Relaxed structures: amorphous Ge28Sb17Te55

A learned potential made each cell by melting and quenching, and set its density. DFT then relaxed only the atoms.

A cell of the glass (Ge23Sb14Te45), relaxed in r2SCAN-D3:
82
Lattice="13.8113 0 0 0 13.8113 0 0 0 13.8113" pbc="T T T"
Te 4.132 11.05 0.001
Ge 10.231 9.783 0.229
Te 13.489 10.742 0.541
Te 7.648 10.461 0.709
Te 5.675 7.065 0.936
Ge 3.915 1.323 1.07
Te 13.522 1.706 1.065
Ge 1.742 13.758 1.118
Te 9.368 0.446 1.161
Ge 4.756 3.883 1.17
Te 12.913 7.355 1.471
Te 10.628 3.85 1.631
Ge 1.688 6.974 1.561
Ge 11.929 13.415 2.035
Te 9.146 7.244 2.243
Te 5.197 13.29 2.5
Te 2.497 4.742 2.735
Ge 8.193 12.267 2.663
Te 2.572 9.012 3.011
Ge 13.755 10.475 3.196
Te 6.487 3.532 3.277
Ge 5.105 8.071 3.289
Ge 9.346 2.354 3.391
Sb 11.403 5.902 3.351
Te 1.088 12.889 3.548
Te 10.707 11.021 3.66
Ge 9.049 9.084 4.091
Ge 11.321 0.917 4.249
Ge 5.52 1.334 4.288
Te 6.565 10.034 4.342
Te 13.192 2.609 5.028
Sb 4.498 6.037 5.036
Te 3.035 1.721 5.062
Te 0.235 6.426 5.429
Te 9.172 3.966 5.755
Sb 2.463 8.015 5.918
Te 3.376 11.341 5.871
Te 7.082 13.8 5.887
Te 9.726 7.828 6.313
Ge 11.693 4.454 6.53
Ge 3.214 3.934 6.611
Te 10.834 13.55 6.561
Ge 12.371 8.001 6.749
Te 6.329 7.429 6.896
Te 13.358 10.453 6.891
Ge 9.277 1.815 7.545
Te 5.627 3.327 7.544
Sb 3.06 13.582 7.478
Sb 13.383 1.208 7.74
Sb 4.624 9.818 8.107
Sb 5.861 0.254 8.404
Te 1.195 3.733 8.428
Te 6.992 11.325 8.592
Te 11.451 2.961 8.868
Ge 5.749 5.688 8.896
Te 2.232 7.588 8.951
Ge 1.045 9.914 9.026
Te 12.055 6.851 9.069
Sb 11.014 10.879 9.468
Sb 9.647 8.251 9.599
Te 8.196 5.047 9.823
Te 3.03 11.689 9.888
Te 8.523 0.807 10.308
Sb 2.538 2.062 10.392
Te 0.036 0.392 10.744
Te 5.856 8.767 10.944
Te 13.171 10.01 10.993
Sb 6.452 2.864 11.096
Te 3.984 4.841 11.143
Ge 5.586 11.439 11.239
Te 13.506 4.611 12.087
Te 10.362 11.84 12.114
Ge 7.506 6.158 12.243
Sb 12.228 2.114 12.283
Te 4.695 0.702 12.393
Te 9.948 7.49 12.416
Sb 7.7 12.877 12.518
Te 1.926 7.583 12.747
Sb 2.108 3.44 12.84
Ge 4.3 8.556 13.056
Ge 1.602 12.045 13.061
Te 7.765 3.693 13.437

A cell of the glass (Ge23Sb14Te45), relaxed in r2SCAN-D3:
82
Lattice="13.8113 0 0 0 13.8113 0 0 0 13.8113" pbc="T T T"
Te 7.776 2.893 0.057
Te 13.666 0.34 1.005
Te 6.105 11.06 0.997
Sb 13.66 11.179 1.134
Ge 8.849 0.735 1.39
Ge 5.585 8.583 1.54
Sb 13.02 3.837 1.698
Sb 5.532 2.575 1.783
Te 2.023 4.192 1.913
Te 13.383 7.931 1.908
Te 3.128 8.115 2.024
Ge 10.774 7.807 2.076
Ge 8.826 4.489 2.383
Ge 9.71 10.022 2.367
Te 11.311 12.001 2.831
Te 6.59 0.219 3.072
Te 10.195 2.287 3.188
Te 1.941 11.576 3.409
Ge 0.57 0.123 3.732
Te 6.842 7.825 3.697
Te 2.958 1.508 3.809
Te 6.471 4.196 3.93
Sb 7.667 10.565 4.011
Te 10.296 6.277 4.144
Sb 13.216 5.956 4.174
Ge 0.187 9.8 4.843
Ge 7.575 1.763 5.091
Te 13.253 2.931 5.121
Te 2.427 6.265 5.134
Sb 3.944 8.708 5.555
Sb 3.721 13.258 5.603
Te 12.059 11.529 5.839
Ge 1.866 2.926 6.409
Te 9.223 10.369 6.39
Sb 10.976 1.869 6.471
Te 12.599 7.521 6.531
Ge 7.678 13.071 6.452
Te 7.6 6.845 6.909
Te 5.634 1.146 7.014
Te 1.836 10.025 6.99
Te 6.355 10.786 7.068
Te 10.447 4.55 7.201
Te 1.57 0.241 7.257
Sb 1.325 7.002 7.724
Ge 5.148 7.36 7.699
Ge 7.495 4.356 7.929
Te 4.572 4.735 7.877
Te 12.276 10.842 8.711
Ge 8.732 13.304 8.729
Te 0.64 4.28 8.775
Te 12.409 1.447 8.933
Te 3.826 11.457 9.412
Ge 11.102 12.995 9.405
Sb 3.594 0.572 9.783
Ge 3.069 3.62 9.783
Ge 10.736 4.782 9.844
Te 11.509 7.348 9.837
Sb 8.289 8.037 10.007
Te 8.366 1.7 10.162
Te 5.287 8.143 10.2
Te 7.924 11.473 10.45
Te 8.09 5.18 10.527
Sb 1.359 10.955 10.911
Te 1.547 7.954 11.023
Ge 10.998 2.358 11.117
Te 1.152 0.361 11.23
Ge 5.308 11.387 11.711
Te 11.22 13.37 12.004
Te 5.303 0.279 12.189
Te 3.76 4.576 12.259
Ge 12.659 7.564 12.31
Ge 8.306 13.609 12.254
Te 12.006 10.265 12.565
Ge 8.359 8.264 12.729
Te 13.289 4.415 12.755
Ge 1.87 2.913 13.334
Te 6.057 7.157 13.289
Te 2.56 11.138 13.459
Ge 2.399 0.201 13.654
Sb 2.049 6.502 13.658
Te 10.054 6.527 13.711
Sb 8.778 10.713 13.808

A cell of the glass (Ge23Sb14Te45), relaxed in r2SCAN-D3:
82
Lattice="13.8113 0 0 0 13.8113 0 0 0 13.8113" pbc="T T T"
Ge 6.057 10.033 0.001
Ge 6.399 4.893 0.242
Te 8.866 10.354 0.497
Te 0.019 9.799 1.144
Sb 0.211 12.626 1.364
Ge 2.84 3.71 1.742
Te 11.407 6.965 1.669
Sb 2.19 6.356 1.767
Te 5.948 7.21 1.84
Te 7.907 0.513 2
Te 10.617 2.986 1.993
Ge 13.043 3.928 2.026
Sb 5.071 0.015 2.393
Sb 11.309 9.744 2.592
Ge 2.664 10.061 2.648
Te 5.57 10.968 2.797
Te 11.556 12.921 2.789
Te 1.038 2.215 2.999
Te 5.047 3.35 3.013
Sb 8.482 6.243 2.99
Sb 8.407 11.742 3.047
Sb 13.498 6.208 3.338
Te 1.917 12.477 3.613
Sb 3.923 6.402 4.081
Te 8.606 8.653 4.432
Te 2.861 8.883 5.04
Te 7.319 4.63 5.098
Te 5.648 0.454 5.154
Te 12.597 9.603 5.157
Te 12.066 1.935 5.525
Ge 3.33 2.67 5.492
Ge 12.274 12.72 5.474
Sb 9.271 1.551 5.756
Te 1.781 5.062 5.76
Te 11.323 5.638 5.984
Te 9.608 12.579 6.162
Ge 10.564 8.315 6.41
Ge 6.074 7.739 6.704
Sb 4.534 12.195 6.691
Ge 8.995 5.075 7.04
Te 6.74 10.411 7.082
Te 1.421 1.187 7.262
Ge 0.742 10.741 7.482
Te 4.917 3.599 7.645
Ge 13.27 2.991 7.842
Ge 3.115 5.519 7.967
Te 13.663 8.258 8.022
Sb 3.844 8.064 8.327
Te 9.023 2.784 8.379
Te 8.048 7.036 8.503
Te 5.513 0.132 8.673
Te 12.476 12.086 8.81
Ge 10.384 10.265 8.934
Te 2.579 11.421 9.349
Sb 2.955 2.101 9.485
Te 1.438 4.587 9.758
Sb 11.981 1.576 9.976
Sb 6.188 11.309 9.97
Te 8.863 12.349 10.1
Te 11.452 5.806 10.212
Te 0.977 8.068 10.602
Ge 7.783 4.776 10.833
Ge 4.863 7.745 10.861
Te 0.707 0.714 10.967
Te 7.197 8.809 11.38
Te 5.105 5.209 11.538
Te 11.092 9.451 11.519
Ge 12.847 11.51 11.481
Ge 11.713 3.67 11.666
Ge 1.728 10.579 11.663
Ge 12.643 7.3 12.134
Te 7.866 2.376 12.411
Te 5.641 12.609 12.773
Te 3.487 8.817 12.866
Te 11.487 13.379 12.877
Ge 8.768 12.783 12.951
Te 8.774 6.069 13.14
Te 13.785 4.232 13.235
Te 2.79 12.621 13.195
Te 3.369 2.459 13.318
Ge 9.891 3.67 13.356
Ge 0.86 1.604 13.514

A cell of the glass (Ge23Sb14Te45), relaxed in r2SCAN-D3:
82
Lattice="13.8113 0 0 0 13.8113 0 0 0 13.8113" pbc="T T T"
Te 4.243 12.033 0.112
Te 5.537 2.767 0.165
Te 8.266 0.411 0.44
Ge 10.155 2.407 0.572
Ge 8.039 7.885 0.615
Te 12.863 4.453 0.82
Te 4.512 8.956 1.042
Ge 0.063 0.443 1.197
Sb 9.863 12.002 1.312
Sb 4.937 6.113 1.518
Te 8.531 4.191 1.625
Te 0.655 11.556 1.602
Sb 2.12 5.406 1.864
Sb 1.257 8.355 1.865
Te 1.808 2.068 2.266
Ge 10.789 5.788 2.265
Te 11.556 0.951 2.383
Ge 2.942 12.813 2.44
Te 5.177 1.659 2.663
Ge 7.718 0.898 3.059
Te 8.604 8.032 3.268
Te 12.796 7.548 3.466
Sb 10.904 9.661 3.595
Te 7.627 12.145 3.657
Te 4.747 7.093 4.316
Ge 2.541 8.62 4.251
Te 3.76 10.983 4.435
Ge 8.896 2.812 4.565
Te 11.197 4.118 4.615
Te 13.616 12.483 5.001
Sb 0.336 2.065 5.103
Sb 3.583 4.571 5.206
Te 6.945 4.431 5.301
Te 0.754 4.877 5.505
Te 2.818 0.983 6.341
Ge 2.093 12.1 6.283
Te 1.056 8.323 6.392
Te 11.312 9.906 6.378
Ge 8.284 11.696 6.378
Te 7.398 9.127 6.534
Te 8.775 1.264 6.904
Sb 11.862 13.214 7.136
Te 5.786 12.558 7.29
Te 10.088 6.143 7.517
Te 12.82 2.033 7.797
Te 3.926 5.236 7.904
Sb 7.142 5.847 7.87
Ge 9.505 8.877 8.145
Te 4.197 9.126 8.159
Sb 6.047 1.731 8.365
Ge 10.042 2.933 8.644
Ge 1.931 10.715 8.575
Ge 2.231 7.283 8.671
Ge 1.805 0.904 9.045
Te 13.186 11.987 9.326
Te 9.245 11.479 9.511
Ge 6.616 11.764 9.679
Te 7.469 3.849 9.888
Ge 11.108 6.157 9.971
Te 11.939 8.599 9.985
Te 3.558 2.811 10.092
Te 13.444 4.915 10.083
Te 3.27 12.528 10.061
Ge 5.65 9.498 10.368
Te 7.676 7.861 10.581
Te 9.917 1.181 10.832
Te 6.533 0.364 10.944
Ge 12.154 13.546 11.228
Ge 9.826 9.68 11.646
Te 1.683 9.085 11.698
Te 4.602 6.024 12.013
Sb 9.6 5.312 12.074
Sb 3.955 0.991 12.31
Ge 4.16 8.617 12.256
Te 0.371 1.088 12.409
Ge 11.529 3.265 12.385
Sb 0.022 6.371 12.514
Ge 1.78 11.79 12.624
Sb 2.26 4.658 12.923
Te 11.742 11.489 12.866
Te 10.618 7.505 13.611
Te 7.868 10.508 13.633

A cell of the glass (Ge23Sb14Te45), relaxed in r2SCAN-D3:
82
Lattice="13.8113 0 0 0 13.8113 0 0 0 13.8113" pbc="T T T"
Sb 1.075 5.196 0.003
Te 7.402 7.37 0.049
Te 9.295 3.778 0.122
Te 12.026 6.499 0.945
Ge 2.19 9.976 0.936
Te 2.901 7.276 0.97
Te 12.227 2.536 1.203
Sb 6.841 13.688 1.382
Te 3.949 13.535 1.454
Sb 0.604 0.835 1.779
Sb 13.41 11.942 1.986
Sb 11.249 8.932 2.146
Ge 8.788 7.825 2.177
Te 9.778 0.949 2.68
Ge 3.862 2.12 2.788
Te 6.573 2.355 2.854
Te 4.784 9.266 3.047
Te 10.773 12.174 2.975
Te 0.861 4.444 3.193
Ge 2.598 6.278 3.428
Te 8.67 5.573 3.46
Ge 7.356 9.358 3.576
Sb 11.589 5.463 3.739
Te 5.02 5.494 4.08
Te 7.435 11.972 4.101
Te 1.226 11.485 4.443
Sb 4.399 11.827 4.375
Te 11.68 8.017 4.846
Te 13.316 1.41 4.932
Te 1.807 8.017 5.155
Te 3.859 1.042 5.595
Ge 4.787 7.92 5.661
Ge 1.426 13.727 5.72
Sb 7.183 1.238 5.823
Te 10.084 1.232 5.768
Ge 1.022 3.512 5.787
Te 7.633 8.205 5.903
Ge 4.388 4.3 6.597
Te 12.706 4.848 6.813
Te 7.06 3.883 7.011
Te 4.273 10.727 7.021
Ge 7.22 10.658 7.127
Te 10.408 10.952 7.22
Sb 1.223 6.407 7.544
Te 4.424 6.567 8.18
Te 0.871 12.974 8.158
Ge 4.223 13.358 8.19
Ge 10.854 1.027 8.403
Te 6.97 13.675 8.483
Te 10.494 6.709 8.56
Te 0.543 8.975 8.564
Ge 7.121 6.605 8.796
Te 13.501 1.566 8.886
Ge 9.811 9.195 9.056
Te 3.615 2.489 9.612
Ge 6.605 2.564 9.577
Te 9.682 3.037 9.635
Te 7.258 9.36 9.683
Sb 9.988 12.559 9.654
Te 12.552 11.543 10.567
Sb 0.887 5.664 10.88
Ge 1.543 8.233 10.886
Ge 3.713 4.976 10.997
Te 3.804 12.24 11.033
Te 6.613 5.202 11.066
Ge 11.167 9.29 11.11
Sb 11.5 6.531 11.242
Te 4.127 8.364 11.251
Ge 6.588 12.446 11.382
Ge 10.55 2.452 12.047
Sb 13.228 2.817 12.245
Sb 3.689 1.215 12.297
Ge 8.917 5.839 12.337
Te 6.6 1.278 12.444
Te 0.578 0.327 12.616
Te 9.918 13.788 12.597
Te 0.436 9.644 12.803
Ge 4.023 10.393 12.981
Te 9.985 10.176 13.217
Ge 11.96 12.12 13.187
Te 3.718 3.924 13.658
Te 6.468 10.888 13.696

A cell of the glass (Ge23Sb14Te45), relaxed in r2SCAN-D3:
82
Lattice="13.8113 0 0 0 13.8113 0 0 0 13.8113" pbc="T T T"
Te 5.747 13.389 0.093
Te 2.22 6.447 0.218
Sb 7.599 3.36 0.387
Te 2.186 2.185 0.673
Ge 10.906 10.706 0.742
Te 7.818 6.43 0.75
Te 11.873 5.222 0.868
Ge 11.235 1.488 1.083
Te 5.342 9.392 1.147
Ge 7.251 11.291 1.363
Ge 12.516 7.662 1.505
Ge 1.662 10.138 1.9
Ge 1.11 7.764 2.054
Te 9.829 13.158 2.183
Ge 3.831 2.692 2.56
Te 5.003 5.1 2.647
Ge 9.834 5.718 2.611
Te 9.266 2.88 2.654
Sb 5.972 1.028 2.814
Ge 3.86 10.667 2.849
Te 13.269 1.348 2.917
Te 10.545 8.642 2.932
Te 13.533 11.433 2.934
Ge 0.215 4.04 3.377
Te 3.908 13.131 3.736
Te 6.468 7.846 4.43
Te 1.328 6.857 4.481
Te 7.785 10.943 4.552
Ge 3.568 5.327 4.834
Te 2.406 2.913 4.912
Ge 11.654 1.695 5.041
Sb 9.225 13.538 4.96
Te 4.188 9.29 5.12
Te 12.122 4.351 5.266
Ge 13.539 10.055 5.278
Sb 7.387 4.308 5.389
Te 6.247 1.741 5.678
Te 11.336 11.633 6.033
Te 1.838 11.462 6.159
Te 9.816 7.536 6.363
Sb 5.781 11.625 6.508
Sb 5.414 6.056 6.714
Te 13.414 0.951 6.953
Ge 9.056 10.127 7.259
Sb 13.041 7.564 7.687
Te 8.961 3.662 7.766
Te 1.864 6.277 7.844
Te 8.101 12.898 7.953
Ge 12.473 3.214 8.32
Te 6.449 9.491 8.262
Te 4.812 3.646 8.379
Ge 1.146 3.739 8.388
Sb 2.793 9.85 8.443
Ge 9.533 6.151 8.51
Sb 12.217 12.59 8.62
Te 0.062 9.748 9.365
Sb 10.257 0.747 9.623
Te 10.395 10.058 9.689
Te 3.559 12.25 9.707
Ge 2.619 1.999 9.803
Te 11.846 6.061 9.801
Ge 7.062 3.817 10.141
Ge 3.704 5.406 10.2
Te 7.65 6.889 10.23
Te 6.587 1.099 10.514
Sb 7.962 11.268 10.509
Te 0.794 0.094 10.651
Te 12.556 2.01 10.911
Te 4.073 8.252 11.022
Te 1.434 4.136 11.106
Ge 9.544 13.139 11.778
Te 9.487 3.693 12.07
Ge 1.434 8.142 12.053
Sb 4.144 1.78 12.214
Sb 4.52 10.807 12.191
Te 5.19 4.43 12.354
Sb 9.641 6.545 12.421
Ge 7.857 0.853 12.841
Te 11.84 12.705 12.918
Te 12.405 8.96 13.086
Te 1.71 10.739 13.127
Te 8.622 9.965 13.257
